Relaxed structures from a DFT study of gaseous Si2H3; name: disilenyl radical

They can include metastable forms and fragments. An ion may have rearranged or come apart. Learned potentials proposed many of the starting structures.

The neutral form of the molecule with SMILES [SiH]=[SiH2] (3 H and 2 Si atoms, doublet), relaxed in ωB97X-D3(BJ):
5
pbc="F F F"
Si 1.289 -0.849 -0.814
Si -0.561 -0.082 0.234
H 1.854 0.559 -0.697
H -1.746 -0.92 0.55
H -0.836 1.292 0.727

The cation of the molecule with SMILES [SiH]=[SiH2] (3 H and 2 Si atoms, charge +1, singlet), relaxed in ωB97X-D3(BJ):
5
pbc="F F F"
Si 1.666 0.373 0.84
Si -0.479 0.036 0.195
H 1.066 -0.163 -0.677
H -1.056 -1.323 0.208
H -1.197 1.078 -0.567

The anion of the molecule with SMILES [SiH]=[SiH2] (3 H and 2 Si atoms, charge -1, singlet), relaxed in ωB97X-D3(BJ):
5
pbc="F F F"
Si 1.222 -0.892 -0.758
Si -0.533 -0.074 0.218
H 1.889 0.49 -0.715
H -1.774 -0.849 0.562
H -0.805 1.326 0.693

The neutral form of the molecule with SMILES [Si]=[SiH2] (2 H and 2 Si atoms, singlet), relaxed in ωB97X-D3(BJ):
4
pbc="F F F"
Si 2.032 -0.128 0.011
Si -0.132 0.003 0.002
H -0.861 1.295 -0.013
H -1.039 -1.169 0

The cation of the molecule with SMILES [Si]=[SiH2] (2 H and 2 Si atoms, charge +1, doublet), relaxed in ωB97X-D3(BJ):
4
pbc="F F F"
Si 2.08 -0.396 0.02
Si -0.184 0.037 -0.001
H -0.716 1.413 -0.032
H -1.179 -1.053 0.014

The anion of the molecule with SMILES [Si]=[SiH2] (2 H and 2 Si atoms, charge -1, doublet), relaxed in ωB97X-D3(BJ):
4
pbc="F F F"
Si 2.08 -0.147 0.016
Si -0.078 0.006 0
H -0.918 1.256 -0.018
H -1.084 -1.115 0.002

The neutral form of the molecule with SMILES [SiH]#[SiH] (2 H and 2 Si atoms, singlet), relaxed in ωB97X-D3(BJ):
4
pbc="F F F"
Si -1.084 -0.403 -0.094
Si 0.876 0.339 -0.683
H -0.242 0.96 0.404
H 0.451 -0.895 0.373

The cation of the molecule with SMILES [SiH]#[SiH] (2 H and 2 Si atoms, charge +1, doublet), relaxed in ωB97X-D3(BJ):
4
pbc="F F F"
Si -1.117 -0.37 -0.098
Si 0.942 0.229 -0.674
H -0.214 1.01 0.283
H 0.389 -0.868 0.489

The anion of the molecule with SMILES [SiH]#[SiH] (2 H and 2 Si atoms, charge -1, doublet), relaxed in ωB97X-D3(BJ):
4
pbc="F F F"
Si 0.764 0.731 -0.233
Si -0.751 -0.735 0.259
H 1.881 0.001 -0.971
H -1.895 0.003 0.945
